Relaxed point defects in PtGe2 (Pnnm)

Each is one defect in a periodic cell, named by the atoms that it adds and removes. Nearby atoms may have rearranged, and its site needn't be the most stable one. Unless it was free, the lattice is the bulk crystal's, which may come from another functional.

Sn in place of one Pt atom (Ge32Pt15Sn), relaxed in r2SCAN:
48
Lattice="-5.7629 -6.2267 5.9234 5.7629 -6.2267 5.9234 5.7629 6.2267 5.9234" pbc="T T T"
Sn 0 0 0
Ge -0.957 -2.31 2.934
Pt 0 0 2.922
Pt -2.85 -3.082 4.422
Pt 2.85 -3.103 4.43
Ge 3.835 0.771 4.428
Ge 1.892 -0.787 4.451
Pt 0 -6.227 5.923
Ge 0.957 -3.901 5.923
Ge -0.957 -2.315 5.923
Ge 4.718 -2.279 5.923
Pt 0 0 5.923
Pt 5.763 0 5.923
Ge 4.762 3.661 5.923
Ge 1.857 -7.081 7.405
Ge -1.857 -5.373 7.405
Pt -2.85 -3.082 7.425
Pt 2.85 -3.103 7.417
Ge 1.892 -0.787 7.395
Ge 3.835 0.771 7.419
Ge -3.681 -7.033 7.583
Ge 3.681 -5.421 7.583
Ge -0.949 -8.55 8.902
Pt 0 -6.227 8.914
Ge 0.949 -3.903 8.902
Ge 6.72 -3.917 8.858
Ge -0.957 -2.31 8.913
Ge 4.814 -2.324 8.868
Pt 0 0 8.925
Pt 5.763 0 8.856
Ge 6.712 2.324 8.868
Ge 2.082 -0.806 10.188
Ge 9.444 0.806 10.188
Pt 8.613 -3.144 10.346
Ge 1.928 -6.997 10.351
Ge 3.871 -5.44 10.375
Pt 2.913 -3.124 10.353
Ge 7.62 -0.854 10.365
Ge 3.906 0.854 10.365
Ge 1.001 -9.887 11.847
Ge 1.045 -3.947 11.847
Ge 6.72 -3.912 11.847
Ge 4.806 -2.326 11.847
Ge 1.928 -6.997 13.343
Ge 3.871 -5.44 13.319
Pt 2.913 -3.124 13.341
Pt 8.613 -3.144 13.348
Ge 6.72 -3.917 14.836

Sn in place of one Ge atom (Ge31Pt16Sn), relaxed in r2SCAN:
48
Lattice="-5.7629 -6.2267 5.9234 5.7629 -6.2267 5.9234 5.7629 6.2267 5.9234" pbc="T T T"
Ge -0.928 -2.314 2.9
Pt 0.006 0.007 2.926
Pt -2.801 -3.078 4.325
Pt 2.846 -3.119 4.429
Ge 1.887 -0.795 4.433
Ge 3.838 0.777 4.444
Pt -0.01 -6.219 5.923
Ge 0.946 -3.897 5.923
Ge -0.997 -2.33 5.923
Ge 4.671 -2.24 5.923
Pt -0.008 -0.012 5.923
Ge 4.806 3.843 5.923
Pt 5.73 6.147 5.923
Ge -3.831 -7.013 7.396
Ge 1.895 -7.022 7.401
Ge -1.895 -5.418 7.422
Ge 3.831 -5.446 7.399
Pt 2.846 -3.119 7.418
Ge 1.887 -0.795 7.413
Ge 3.838 0.777 7.403
Pt -2.801 -3.078 7.522
Ge -0.974 -8.552 8.898
Pt 0.002 -6.235 8.91
Ge 0.974 -3.919 8.91
Ge 6.734 -3.897 8.91
Ge -0.928 -2.314 8.947
Ge 4.789 -2.326 8.872
Pt 0.006 0.007 8.921
Pt 5.765 -0.009 8.86
Ge 6.737 2.308 8.86
Ge 3.868 0.809 10.348
Ge 1.936 -7.007 10.354
Ge 3.869 -5.433 10.357
Pt 2.902 -3.111 10.369
Pt 8.627 -3.125 10.411
Ge 1.932 -0.786 10.375
Ge 7.658 -0.796 10.369
Ge 9.594 0.78 10.371
Sn 0.972 -10.097 11.847
Pt 0.006 -6.225 11.847
Ge 0.997 -3.918 11.847
Ge 6.702 -3.915 11.847
Ge 4.793 -2.312 11.847
Ge 1.936 -7.007 13.34
Ge 3.869 -5.433 13.336
Pt 2.902 -3.111 13.324
Pt 8.627 -3.125 13.283
Ge 6.734 -3.897 14.784
